Relaxed structures from a DFT study of these cases:
- the reaction OH* + CF3COOH → O2CCF3* + H2O on amorphous HfO2 with 6.7 OH per nm²
- the reaction CF3COOH → O2CCF3* + H* on amorphous HfO2 with 6.7 OH per nm²
- CF3COOH adsorbed on amorphous HfO2 with 6.7 OH per nm²

They can include metastable forms and reference structures, such as a clean host or a free molecule. Learned potentials proposed many of the starting structures, and made any amorphous part.

A slab (C2F3H15Hf28O65), relaxed in r2SCAN+rVV10 with the first 49 atoms held:
113
Lattice="11.0452 0 0 -0.3012 10.8186 0 0 0 32.5" pbc="T T F"
H 3.936 6.808 6
O 4.146 7.474 6.655
H 0.503 1.544 7.021
H 2.618 3.776 7.006
O 1.034 0.885 7.479
O 1.971 3.436 7.627
H 6.892 8.544 7.691
O 1.544 9.102 7.87
O 9.528 8.735 8.066
Hf 3.057 7.979 8.209
H 4.377 10.627 8.22
O 2.018 6.307 8.3
O 4.565 9.685 8.312
O 6.901 8.256 8.61
Hf -0.088 9.996 8.558
O 10.165 4.413 8.75
Hf 2.333 1.742 8.914
O 4.261 1.958 8.916
Hf 1.026 4.792 8.981
H 6.879 6.044 8.958
O 9.872 0.572 9.287
O 6.962 5.309 9.578
O 7.57 2.533 9.751
Hf 8.725 8.243 9.782
O 1.72 0.124 9.932
Hf 5.617 9.168 10.042
O 1.548 3.061 10.13
Hf 8.717 4.309 10.109
O 3.958 7.954 10.117
Hf 5.618 2.347 10.356
O 9.403 6.454 10.39
O 10.53 9.066 10.431
O 5.564 0.263 10.567
Hf 8.797 1.012 10.78
O 7.66 9.826 10.836
O 0.983 5.385 10.872
O 5.046 4.194 10.951
O 6.887 7.56 10.973
O 9.74 2.813 11.216
Hf 6.206 5.764 11.69
O 1.466 8.172 11.661
Hf 0.732 10.249 11.7
Hf -0.152 6.857 11.828
Hf 0.517 3.438 11.92
O 7.726 4.499 11.956
O 4.279 2.08 12.061
O 6.846 1.814 12.203
Hf 3.387 7.977 12.179
O 5.192 9.052 12.168
O 9.94 0.158 12.273
O 0.976 1.478 12.328
O 4.187 6.12 12.348
O 2.754 10.17 12.541
Hf 5.188 0.306 12.647
O 10.29 5.052 12.596
Hf 4.038 3.965 12.827
O 9.412 8.078 12.783
Hf 7.396 8.75 12.762
O 2.076 3.952 13.162
O 6.763 6.94 13.496
Hf 7.485 3.117 13.604
O 5.817 4.295 13.605
O 6.662 10.463 13.569
O 0.392 9.915 13.734
Hf 10.781 1.092 13.943
O 0.377 6.879 13.934
O -0.078 3.149 14.126
O 2.995 8.106 14.239
O 8.845 1.664 14.265
O 4.385 0.116 14.496
Hf 10.23 5.125 14.58
Hf 10.191 8.517 14.734
Hf 2.228 10.069 14.733
O 8.297 4.659 14.813
O 8.066 8.871 14.842
H 5.839 4.846 14.931
O 1.54 1.203 15.03
O 6.488 1.869 15.018
O 3.854 2.829 14.972
Hf 1.846 3.283 15.13
O 3.27 5.265 15.062
Hf 7.864 0.189 15.291
Hf 7.423 6.682 15.375
Hf 1.937 6.784 15.385
O 9.456 6.809 15.616
O 9.717 10.516 15.627
O 0.787 5.014 15.774
O 5.933 5.288 15.86
O 0.978 8.613 15.861
Hf 4.828 1.381 15.998
H 10.479 0.19 16.329
O 5.986 10.663 16.608
O 3.032 10.748 16.675
O 10.531 2.159 16.808
Hf 4.213 4.785 16.833
H 5.837 9.727 16.83
O 6.592 7.704 16.868
O 8.388 1.51 17.066
O 2.526 3.457 17.161
O 2.897 6.488 17.219
C 9.378 2.261 17.252
H 2.716 0.027 17.405
O 5.146 2.917 17.456
H 6.048 7.222 17.512
F 9.537 4.616 17.642
H 1.814 3.767 17.734
H 6.063 2.982 17.751
H 3.043 6.964 18.04
C 9.135 3.464 18.204
F 7.837 3.622 18.541
O 4.945 5.692 18.475
H 5.627 5.278 19.009
F 9.826 3.307 19.341

A slab (C2F3H15Hf28O65), relaxed in r2SCAN+rVV10 with the first 49 atoms held:
113
Lattice="11.0452 0 0 -0.3012 10.8186 0 0 0 32.5" pbc="T T F"
H 3.936 6.808 6
O 4.146 7.474 6.655
H 0.503 1.544 7.021
H 2.618 3.776 7.006
O 1.034 0.885 7.479
O 1.971 3.436 7.627
H 6.892 8.544 7.691
O 1.544 9.102 7.87
O 9.528 8.735 8.066
Hf 3.057 7.979 8.209
H 4.377 10.627 8.22
O 2.018 6.307 8.3
O 4.565 9.685 8.312
O 6.901 8.256 8.61
Hf -0.088 9.996 8.558
O 10.165 4.413 8.75
Hf 2.333 1.742 8.914
O 4.261 1.958 8.916
Hf 1.026 4.792 8.981
H 6.879 6.044 8.958
O 9.872 0.572 9.287
O 6.962 5.309 9.578
O 7.57 2.533 9.751
Hf 8.725 8.243 9.782
O 1.72 0.124 9.932
Hf 5.617 9.168 10.042
O 1.548 3.061 10.13
Hf 8.717 4.309 10.109
O 3.958 7.954 10.117
Hf 5.618 2.347 10.356
O 9.403 6.454 10.39
O 10.53 9.066 10.431
O 5.564 0.263 10.567
Hf 8.797 1.012 10.78
O 7.66 9.826 10.836
O 0.983 5.385 10.872
O 5.046 4.194 10.951
O 6.887 7.56 10.973
O 9.74 2.813 11.216
Hf 6.206 5.764 11.69
O 1.466 8.172 11.661
Hf 0.732 10.249 11.7
Hf -0.152 6.857 11.828
Hf 0.517 3.438 11.92
O 7.726 4.499 11.956
O 4.279 2.08 12.061
O 6.846 1.814 12.203
Hf 3.387 7.977 12.179
O 5.192 9.052 12.168
O 9.982 0.164 12.232
O 0.991 1.492 12.338
O 4.182 6.117 12.332
O 2.798 10.168 12.529
Hf 5.162 0.288 12.646
O 10.282 5.045 12.614
Hf 4.035 3.996 12.797
O 9.409 8.108 12.807
Hf 7.38 8.744 12.766
O 2.084 3.908 13.157
O 6.77 6.908 13.493
Hf 7.457 3.075 13.556
O 5.806 4.296 13.592
O 6.679 10.478 13.551
O 0.457 9.903 13.718
O 0.405 6.869 13.924
Hf 10.784 1.071 13.974
O 8.858 1.729 14.181
O -0.071 3.169 14.238
O 3.032 8.131 14.246
O 4.376 0.194 14.503
Hf 10.287 5.175 14.595
Hf 10.167 8.606 14.752
Hf 2.238 10.1 14.755
H 5.835 4.935 14.884
O 7.941 8.803 14.884
O 8.309 4.569 14.957
O 3.234 5.238 15.001
O 1.564 1.239 15.059
O 6.537 1.908 15.059
O 3.907 2.884 15.203
Hf 1.878 3.317 15.152
Hf 7.949 0.208 15.264
O 9.663 10.52 15.341
Hf 1.966 6.822 15.38
Hf 7.37 6.836 15.429
O 9.415 6.817 15.591
O 0.778 5.066 15.812
O 5.912 5.365 15.815
H 8.259 4.099 15.871
O 0.984 8.619 15.857
Hf 4.913 1.332 16.065
O 6.052 10.628 16.591
O 3.07 10.713 16.694
Hf 4.221 4.7 16.777
H 5.957 9.689 16.848
O 6.492 7.782 16.941
O 8.555 1.357 17.06
O 2.396 3.584 17.214
O 2.974 6.468 17.173
O 8.348 3.597 17.289
H 2.47 10.767 17.442
O 5.07 2.839 17.549
H 5.939 7.242 17.531
C 8.439 2.426 17.693
H 1.726 4.117 17.657
H 3.164 6.917 18.001
H 5.577 2.868 18.366
O 4.972 5.572 18.436
H 5.718 5.228 18.934
C 8.383 2.292 19.239
F 8.491 1.041 19.665
F 7.181 2.768 19.681
F 9.334 3.026 19.825

A slab (C2F3H15Hf28O65), relaxed in r2SCAN+rVV10 with the first 49 atoms held:
113
Lattice="11.0452 0 0 -0.3012 10.8186 0 0 0 32.5" pbc="T T F"
H 3.936 6.808 6
O 4.146 7.474 6.655
H 0.503 1.544 7.021
H 2.618 3.776 7.006
O 1.034 0.885 7.479
O 1.971 3.436 7.627
H 6.892 8.544 7.691
O 1.544 9.102 7.87
O 9.528 8.735 8.066
Hf 3.057 7.979 8.209
H 4.377 10.627 8.22
O 2.018 6.307 8.3
O 4.565 9.685 8.312
O 6.901 8.256 8.61
Hf -0.088 9.996 8.558
O 10.165 4.413 8.75
Hf 2.333 1.742 8.914
O 4.261 1.958 8.916
Hf 1.026 4.792 8.981
H 6.879 6.044 8.958
O 9.872 0.572 9.287
O 6.962 5.309 9.578
O 7.57 2.533 9.751
Hf 8.725 8.243 9.782
O 1.72 0.124 9.932
Hf 5.617 9.168 10.042
O 1.548 3.061 10.13
Hf 8.717 4.309 10.109
O 3.958 7.954 10.117
Hf 5.618 2.347 10.356
O 9.403 6.454 10.39
O 10.53 9.066 10.431
O 5.564 0.263 10.567
Hf 8.797 1.012 10.78
O 7.66 9.826 10.836
O 0.983 5.385 10.872
O 5.046 4.194 10.951
O 6.887 7.56 10.973
O 9.74 2.813 11.216
Hf 6.206 5.764 11.69
O 1.466 8.172 11.661
Hf 0.732 10.249 11.7
Hf -0.152 6.857 11.828
Hf 0.517 3.438 11.92
O 7.726 4.499 11.956
O 4.279 2.08 12.061
O 6.846 1.814 12.203
Hf 3.387 7.977 12.179
O 5.192 9.052 12.168
O 9.958 0.171 12.255
O 0.986 1.486 12.338
O 4.183 6.119 12.341
O 2.811 10.191 12.547
O 10.288 5.043 12.58
Hf 5.148 0.292 12.663
Hf 7.382 8.722 12.738
Hf 4.025 3.984 12.777
O 9.403 8.106 12.778
O 2.08 3.929 13.169
O 6.764 6.872 13.441
O 6.686 10.455 13.525
Hf 7.455 3.088 13.624
O 5.772 4.241 13.624
O 0.459 9.918 13.717
O 0.377 6.88 13.901
Hf 10.778 1.073 13.981
O -0.083 3.166 14.205
O 3.001 8.149 14.244
O 8.85 1.733 14.289
O 4.422 0.21 14.561
Hf 10.231 5.142 14.559
Hf 10.16 8.596 14.734
O 8.269 4.706 14.793
O 7.936 8.71 14.845
Hf 2.252 10.126 14.761
H 5.762 4.909 14.897
O 3.199 5.322 15.03
O 1.543 1.262 15.071
Hf 7.945 0.102 15.214
O 6.535 1.813 15.164
O 3.862 2.928 15.194
Hf 1.855 3.346 15.159
Hf 7.461 6.638 15.29
O 9.643 10.497 15.343
Hf 1.88 6.859 15.361
O 9.474 6.82 15.605
O 0.734 5.068 15.803
O 5.853 5.411 15.792
O 0.957 8.655 15.854
Hf 4.843 1.449 16.148
O 6.424 10.107 16.741
O 3.055 10.737 16.687
Hf 4.133 4.904 16.8
H 6.529 8.522 17.045
O 6.678 7.532 17.059
O 2.359 3.693 17.23
O 2.836 6.59 17.206
O 8.137 0.933 17.371
H 7.928 1.865 17.508
O 4.965 3.153 17.507
H 2.521 10.708 17.486
H 1.642 4.238 17.575
H 5.994 7.038 17.622
C 6.894 0.154 17.793
O 5.881 0.954 17.995
H 3.015 7.117 17.987
H 5.382 2.887 18.33
O 5.027 5.967 18.343
H 5.628 5.521 18.944
F 8.149 9.507 18.868
C 7.036 10.228 19.071
F 6.068 9.381 19.463
F 7.573 0.264 20.073

A slab (C2F3H15Hf28O65), relaxed in r2SCAN+rVV10 with the first 49 atoms held:
113
Lattice="11.0452 0 0 -0.3012 10.8186 0 0 0 32.5" pbc="T T F"
H 3.936 6.808 6
O 4.146 7.474 6.655
H 0.503 1.544 7.021
H 2.618 3.776 7.006
O 1.034 0.885 7.479
O 1.971 3.436 7.627
H 6.892 8.544 7.691
O 1.544 9.102 7.87
O 9.528 8.735 8.066
Hf 3.057 7.979 8.209
H 4.377 10.627 8.22
O 2.018 6.307 8.3
O 4.565 9.685 8.312
O 6.901 8.256 8.61
Hf -0.088 9.996 8.558
O 10.165 4.413 8.75
Hf 2.333 1.742 8.914
O 4.261 1.958 8.916
Hf 1.026 4.792 8.981
H 6.879 6.044 8.958
O 9.872 0.572 9.287
O 6.962 5.309 9.578
O 7.57 2.533 9.751
Hf 8.725 8.243 9.782
O 1.72 0.124 9.932
Hf 5.617 9.168 10.042
O 1.548 3.061 10.13
Hf 8.717 4.309 10.109
O 3.958 7.954 10.117
Hf 5.618 2.347 10.356
O 9.403 6.454 10.39
O 10.53 9.066 10.431
O 5.564 0.263 10.567
Hf 8.797 1.012 10.78
O 7.66 9.826 10.836
O 0.983 5.385 10.872
O 5.046 4.194 10.951
O 6.887 7.56 10.973
O 9.74 2.813 11.216
Hf 6.206 5.764 11.69
O 1.466 8.172 11.661
Hf 0.732 10.249 11.7
Hf -0.152 6.857 11.828
Hf 0.517 3.438 11.92
O 7.726 4.499 11.956
O 4.279 2.08 12.061
O 6.846 1.814 12.203
Hf 3.387 7.977 12.179
O 5.192 9.052 12.168
O 9.968 0.176 12.241
O 0.999 1.495 12.354
O 4.186 6.129 12.356
O 2.781 10.167 12.536
Hf 5.199 0.302 12.645
O 10.286 5.05 12.592
Hf 4.035 3.954 12.814
O 9.402 8.11 12.818
Hf 7.377 8.736 12.768
O 2.063 4.027 13.157
O 6.784 6.884 13.448
Hf 7.477 3.114 13.607
O 5.805 4.327 13.615
O 6.683 10.459 13.594
O 0.443 9.904 13.72
O 0.405 6.861 13.92
Hf 10.742 1.064 13.975
O -0.083 3.16 14.182
O 8.824 1.717 14.295
O 3.004 8.136 14.265
O 4.374 0.183 14.486
Hf 10.267 5.14 14.573
Hf 2.231 10.101 14.729
O 3.843 2.87 14.831
O 8.3 4.727 14.787
Hf 10.15 8.607 14.759
H 5.775 4.97 14.856
O 7.902 8.701 14.908
O 1.511 1.252 15.088
O 6.503 1.933 15.078
Hf 1.856 3.315 15.09
O 3.259 5.328 15.111
Hf 7.895 0.16 15.343
Hf 7.506 6.644 15.295
O 9.621 10.499 15.309
Hf 1.891 6.844 15.383
O 9.511 6.818 15.63
O 0.788 5.01 15.821
O 5.878 5.446 15.798
O 0.968 8.64 15.871
Hf 4.788 1.482 15.96
O 5.855 10.775 16.595
O 3.029 10.796 16.681
Hf 4.206 4.928 16.83
H 5.522 9.932 16.913
O 2.625 3.466 17.134
O 6.894 7.401 17.239
H 2.65 0.122 17.345
O 8.546 1.246 17.259
O 2.873 6.56 17.26
O 5.206 3.091 17.386
H 6.167 3.173 17.444
H 7.309 8.181 17.65
O 8.172 9.871 17.551
H 1.924 3.736 17.738
H 6.222 6.899 17.824
C 8.708 0.211 17.951
H 2.961 7.088 18.056
O 5.145 5.917 18.41
H 5.61 5.37 19.049
F 10.526 0.888 19.31
C 9.264 0.423 19.373
F 8.531 1.326 20.043
F 8.976 10.112 20.083

A slab (C2F3H15Hf28O65), relaxed in r2SCAN+rVV10 with the first 49 atoms held:
113
Lattice="11.0452 0 0 -0.3012 10.8186 0 0 0 32.5" pbc="T T F"
H 3.936 6.808 6
O 4.146 7.474 6.655
H 0.503 1.544 7.021
H 2.618 3.776 7.006
O 1.034 0.885 7.479
O 1.971 3.436 7.627
H 6.892 8.544 7.691
O 1.544 9.102 7.87
O 9.528 8.735 8.066
Hf 3.057 7.979 8.209
H 4.377 10.627 8.22
O 2.018 6.307 8.3
O 4.565 9.685 8.312
O 6.901 8.256 8.61
Hf -0.088 9.996 8.558
O 10.165 4.413 8.75
Hf 2.333 1.742 8.914
O 4.261 1.958 8.916
Hf 1.026 4.792 8.981
H 6.879 6.044 8.958
O 9.872 0.572 9.287
O 6.962 5.309 9.578
O 7.57 2.533 9.751
Hf 8.725 8.243 9.782
O 1.72 0.124 9.932
Hf 5.617 9.168 10.042
O 1.548 3.061 10.13
Hf 8.717 4.309 10.109
O 3.958 7.954 10.117
Hf 5.618 2.347 10.356
O 9.403 6.454 10.39
O 10.53 9.066 10.431
O 5.564 0.263 10.567
Hf 8.797 1.012 10.78
O 7.66 9.826 10.836
O 0.983 5.385 10.872
O 5.046 4.194 10.951
O 6.887 7.56 10.973
O 9.74 2.813 11.216
Hf 6.206 5.764 11.69
O 1.466 8.172 11.661
Hf 0.732 10.249 11.7
Hf -0.152 6.857 11.828
Hf 0.517 3.438 11.92
O 7.726 4.499 11.956
O 4.279 2.08 12.061
O 6.846 1.814 12.203
Hf 3.387 7.977 12.179
O 5.192 9.052 12.168
O 9.967 0.176 12.252
O 0.994 1.485 12.345
O 4.182 6.124 12.339
O 2.79 10.187 12.546
Hf 5.163 0.3 12.638
O 10.292 5.049 12.599
Hf 4.035 3.973 12.806
O 9.401 8.116 12.824
Hf 7.384 8.694 12.759
O 2.077 3.968 13.145
O 6.786 6.864 13.45
O 6.715 10.459 13.512
Hf 7.483 3.136 13.581
O 5.804 4.307 13.595
O 0.445 9.914 13.729
O 0.415 6.869 13.909
Hf 10.776 1.068 13.984
O -0.06 3.157 14.181
O 3.021 8.132 14.248
O 8.853 1.745 14.272
O 4.448 0.113 14.525
Hf 10.274 5.146 14.588
O 8.296 4.732 14.776
H 5.732 5.025 14.831
Hf 10.169 8.614 14.768
Hf 2.252 10.1 14.753
O 7.869 8.709 14.932
O 6.536 1.893 15.034
O 3.878 2.852 14.973
O 3.243 5.269 15.043
O 1.546 1.232 15.075
Hf 1.869 3.322 15.114
Hf 7.884 0.174 15.181
Hf 7.521 6.616 15.326
Hf 1.93 6.819 15.372
O 9.589 10.515 15.368
O 9.526 6.838 15.595
O 0.805 5.039 15.796
O 5.838 5.475 15.758
O 0.989 8.643 15.856
Hf 4.865 1.438 16.007
O 3.091 10.783 16.697
O 6.132 10.815 16.696
Hf 4.209 4.808 16.811
F 10.177 2.944 16.943
O 2.486 3.529 17.167
O 2.933 6.517 17.21
H 5.927 9.999 17.162
H 2.761 0.098 17.411
F 8.454 1.716 17.422
O 5.116 2.969 17.432
O 7.21 7.013 17.453
H 1.77 3.961 17.65
H 7.918 6.412 17.846
H 6.35 6.631 17.825
C 9.225 2.744 17.876
H 5.955 3.092 17.942
O 8.93 5.097 17.89
H 3.037 6.995 18.035
C 8.375 4.02 18.17
O 5.112 5.702 18.399
O 7.266 3.802 18.692
H 5.745 5.121 18.853
F 9.834 2.313 18.984

A slab (C2F3H15Hf28O65), relaxed in r2SCAN+rVV10 with the first 49 atoms held:
113
Lattice="11.0452 0 0 -0.3012 10.8186 0 0 0 32.5" pbc="T T F"
H 3.936 6.808 6
O 4.146 7.474 6.655
H 0.503 1.544 7.021
H 2.618 3.776 7.006
O 1.034 0.885 7.479
O 1.971 3.436 7.627
H 6.892 8.544 7.691
O 1.544 9.102 7.87
O 9.528 8.735 8.066
Hf 3.057 7.979 8.209
H 4.377 10.627 8.22
O 2.018 6.307 8.3
O 4.565 9.685 8.312
O 6.901 8.256 8.61
Hf -0.088 9.996 8.558
O 10.165 4.413 8.75
Hf 2.333 1.742 8.914
O 4.261 1.958 8.916
Hf 1.026 4.792 8.981
H 6.879 6.044 8.958
O 9.872 0.572 9.287
O 6.962 5.309 9.578
O 7.57 2.533 9.751
Hf 8.725 8.243 9.782
O 1.72 0.124 9.932
Hf 5.617 9.168 10.042
O 1.548 3.061 10.13
Hf 8.717 4.309 10.109
O 3.958 7.954 10.117
Hf 5.618 2.347 10.356
O 9.403 6.454 10.39
O 10.53 9.066 10.431
O 5.564 0.263 10.567
Hf 8.797 1.012 10.78
O 7.66 9.826 10.836
O 0.983 5.385 10.872
O 5.046 4.194 10.951
O 6.887 7.56 10.973
O 9.74 2.813 11.216
Hf 6.206 5.764 11.69
O 1.466 8.172 11.661
Hf 0.732 10.249 11.7
Hf -0.152 6.857 11.828
Hf 0.517 3.438 11.92
O 7.726 4.499 11.956
O 4.279 2.08 12.061
O 6.846 1.814 12.203
Hf 3.387 7.977 12.179
O 5.192 9.052 12.168
O 9.966 0.176 12.254
O 0.995 1.485 12.345
O 4.184 6.125 12.342
O 2.79 10.187 12.545
Hf 5.162 0.3 12.638
O 10.29 5.05 12.599
Hf 4.035 3.972 12.806
O 9.401 8.117 12.823
Hf 7.383 8.694 12.759
O 2.078 3.971 13.145
O 6.786 6.864 13.45
O 6.714 10.46 13.512
Hf 7.483 3.136 13.581
O 5.804 4.307 13.596
O 0.446 9.914 13.729
O 0.415 6.869 13.908
Hf 10.775 1.068 13.983
O -0.06 3.157 14.175
O 3.02 8.132 14.248
O 8.852 1.744 14.271
O 4.447 0.114 14.523
Hf 10.273 5.145 14.587
O 8.295 4.732 14.776
H 5.732 5.024 14.834
Hf 10.17 8.615 14.768
Hf 2.252 10.099 14.752
O 7.866 8.709 14.932
O 6.535 1.894 15.036
O 3.876 2.85 14.966
O 3.245 5.271 15.046
O 1.545 1.232 15.075
Hf 1.869 3.321 15.112
Hf 7.882 0.173 15.182
Hf 7.52 6.616 15.325
Hf 1.929 6.818 15.372
O 9.589 10.513 15.367
O 9.526 6.838 15.594
O 0.805 5.039 15.794
O 5.839 5.473 15.761
O 0.988 8.642 15.857
Hf 4.863 1.44 16.006
O 3.092 10.781 16.696
O 6.127 10.812 16.695
Hf 4.207 4.812 16.814
F 10.143 2.962 16.893
H 5.909 9.989 17.143
O 2.487 3.53 17.166
O 2.929 6.518 17.213
H 2.765 0.09 17.413
F 8.445 1.719 17.419
O 5.111 2.97 17.432
O 7.201 7.032 17.448
H 1.771 3.959 17.65
H 7.908 6.432 17.844
H 6.342 6.646 17.821
C 9.216 2.756 17.85
H 5.951 3.092 17.939
O 8.914 5.106 17.884
H 3.03 7 18.037
C 8.364 4.026 18.16
O 5.115 5.71 18.399
O 7.259 3.8 18.687
H 5.75 5.127 18.847
F 9.858 2.335 18.943

A slab (C2F3H15Hf28O65), relaxed in r2SCAN+rVV10 with the first 49 atoms held:
113
Lattice="11.0452 0 0 -0.3012 10.8186 0 0 0 32.5" pbc="T T F"
H 3.936 6.808 6
O 4.146 7.474 6.655
H 0.503 1.544 7.021
H 2.618 3.776 7.006
O 1.034 0.885 7.479
O 1.971 3.436 7.627
H 6.892 8.544 7.691
O 1.544 9.102 7.87
O 9.528 8.735 8.066
Hf 3.057 7.979 8.209
H 4.377 10.627 8.22
O 2.018 6.307 8.3
O 4.565 9.685 8.312
O 6.901 8.256 8.61
Hf -0.088 9.996 8.558
O 10.165 4.413 8.75
Hf 2.333 1.742 8.914
O 4.261 1.958 8.916
Hf 1.026 4.792 8.981
H 6.879 6.044 8.958
O 9.872 0.572 9.287
O 6.962 5.309 9.578
O 7.57 2.533 9.751
Hf 8.725 8.243 9.782
O 1.72 0.124 9.932
Hf 5.617 9.168 10.042
O 1.548 3.061 10.13
Hf 8.717 4.309 10.109
O 3.958 7.954 10.117
Hf 5.618 2.347 10.356
O 9.403 6.454 10.39
O 10.53 9.066 10.431
O 5.564 0.263 10.567
Hf 8.797 1.012 10.78
O 7.66 9.826 10.836
O 0.983 5.385 10.872
O 5.046 4.194 10.951
O 6.887 7.56 10.973
O 9.74 2.813 11.216
Hf 6.206 5.764 11.69
O 1.466 8.172 11.661
Hf 0.732 10.249 11.7
Hf -0.152 6.857 11.828
Hf 0.517 3.438 11.92
O 7.726 4.499 11.956
O 4.279 2.08 12.061
O 6.846 1.814 12.203
Hf 3.387 7.977 12.179
O 5.192 9.052 12.168
O 9.946 0.158 12.266
O 0.973 1.464 12.318
O 4.172 6.108 12.331
Hf 5.158 0.3 12.638
O 10.286 5.049 12.581
O 2.804 10.17 12.551
Hf 4.015 4.009 12.748
Hf 7.382 8.702 12.75
O 9.402 8.087 12.791
O 2.096 3.83 13.189
O 6.729 6.883 13.467
O 6.685 10.459 13.514
Hf 7.476 3.113 13.622
O 5.746 4.202 13.628
O 0.451 9.89 13.72
O 0.396 6.863 13.914
Hf 10.781 1.061 13.977
O -0.075 3.16 14.134
O 3.03 8.095 14.239
O 8.851 1.715 14.259
O 4.416 0.191 14.529
Hf 10.22 5.142 14.567
Hf 10.163 8.585 14.747
Hf 2.249 10.088 14.748
O 8.276 4.697 14.789
O 7.945 8.758 14.84
H 5.798 4.851 14.917
O 1.6 1.199 15.017
O 3.194 5.16 15.038
O 6.566 1.864 15.137
Hf 7.922 0.125 15.17
Hf 1.812 3.308 15.189
Hf 7.423 6.694 15.374
Hf 1.938 6.798 15.368
O 9.644 10.507 15.379
O 3.84 2.83 15.458
O 9.461 6.827 15.613
O 0.745 5.053 15.813
O 5.889 5.298 15.838
O 0.997 8.608 15.856
Hf 4.94 1.287 16.126
O 10.946 2.461 16.729
O 3.109 10.643 16.711
O 6.201 10.626 16.686
Hf 4.22 4.655 16.802
O 6.628 7.64 16.949
H 6.12 9.688 16.952
O 2.974 6.445 17.162
O 2.319 3.677 17.391
H 6.055 7.127 17.541
H 2.533 10.622 17.48
H 1.661 4.355 17.605
F 8.884 1.095 17.657
C 0.119 1.778 17.717
O 5.029 2.777 17.67
H 1.843 2.496 18.003
H 3.188 6.914 17.972
C 10.037 0.926 18.337
F 10.042 10.452 18.346
O 1.227 1.699 18.376
H 5.548 2.807 18.475
O 4.946 5.535 18.479
H 5.643 5.198 19.044
F 9.809 1.319 19.597

A slab (C2F3H15Hf28O65), relaxed in r2SCAN+rVV10 with the first 49 atoms held:
113
Lattice="11.0452 0 0 -0.3012 10.8186 0 0 0 32.5" pbc="T T F"
H 3.936 6.808 6
O 4.146 7.474 6.655
H 0.503 1.544 7.021
H 2.618 3.776 7.006
O 1.034 0.885 7.479
O 1.971 3.436 7.627
H 6.892 8.544 7.691
O 1.544 9.102 7.87
O 9.528 8.735 8.066
Hf 3.057 7.979 8.209
H 4.377 10.627 8.22
O 2.018 6.307 8.3
O 4.565 9.685 8.312
O 6.901 8.256 8.61
Hf -0.088 9.996 8.558
O 10.165 4.413 8.75
Hf 2.333 1.742 8.914
O 4.261 1.958 8.916
Hf 1.026 4.792 8.981
H 6.879 6.044 8.958
O 9.872 0.572 9.287
O 6.962 5.309 9.578
O 7.57 2.533 9.751
Hf 8.725 8.243 9.782
O 1.72 0.124 9.932
Hf 5.617 9.168 10.042
O 1.548 3.061 10.13
Hf 8.717 4.309 10.109
O 3.958 7.954 10.117
Hf 5.618 2.347 10.356
O 9.403 6.454 10.39
O 10.53 9.066 10.431
O 5.564 0.263 10.567
Hf 8.797 1.012 10.78
O 7.66 9.826 10.836
O 0.983 5.385 10.872
O 5.046 4.194 10.951
O 6.887 7.56 10.973
O 9.74 2.813 11.216
Hf 6.206 5.764 11.69
O 1.466 8.172 11.661
Hf 0.732 10.249 11.7
Hf -0.152 6.857 11.828
Hf 0.517 3.438 11.92
O 7.726 4.499 11.956
O 4.279 2.08 12.061
O 6.846 1.814 12.203
Hf 3.387 7.977 12.179
O 5.192 9.052 12.168
O 9.968 0.18 12.251
O 1 1.497 12.348
O 4.188 6.126 12.356
O 2.804 10.197 12.549
O 10.278 5.047 12.577
Hf 5.16 0.292 12.66
Hf 7.384 8.72 12.734
Hf 4.033 3.953 12.813
O 9.407 8.115 12.777
O 2.069 4.024 13.17
O 6.78 6.876 13.443
O 6.702 10.458 13.513
Hf 7.449 3.108 13.614
O 5.787 4.288 13.641
O 0.455 9.924 13.718
O 0.374 6.882 13.897
Hf 10.772 1.081 13.981
O -0.074 3.171 14.184
O 2.987 8.149 14.248
O 8.849 1.754 14.294
O 4.452 0.132 14.564
Hf 10.23 5.141 14.554
Hf 10.153 8.609 14.728
O 8.271 4.713 14.812
O 7.94 8.717 14.845
Hf 2.249 10.115 14.755
O 3.826 2.865 14.92
H 5.732 4.98 14.95
O 1.52 1.27 15.088
O 6.51 1.813 15.114
Hf 1.861 3.342 15.128
O 3.234 5.375 15.128
Hf 7.941 0.115 15.207
Hf 7.483 6.653 15.295
O 9.637 10.508 15.342
Hf 1.851 6.864 15.356
O 9.495 6.828 15.6
O 0.738 5.057 15.793
O 5.835 5.5 15.831
O 0.955 8.665 15.857
Hf 4.795 1.495 16.052
O 3.019 10.794 16.673
O 6.482 10.118 16.769
Hf 4.125 5.064 16.897
O 6.853 7.554 17.124
H 6.681 8.538 17.1
O 2.421 3.711 17.2
O 8.116 1.022 17.341
O 2.678 6.633 17.295
H 2.721 0.061 17.42
H 7.89 1.956 17.439
O 4.948 3.236 17.351
H 1.66 4.223 17.503
H 6.174 7.064 17.693
C 6.881 0.233 17.767
O 5.842 1.018 17.894
H 2.717 7.315 17.967
H 5.434 2.984 18.142
O 5.129 6.075 18.369
F 8.127 9.691 18.986
C 6.99 10.391 19.101
H 4.797 6.483 19.17
F 6.026 9.533 19.496
F 7.456 0.48 20.068
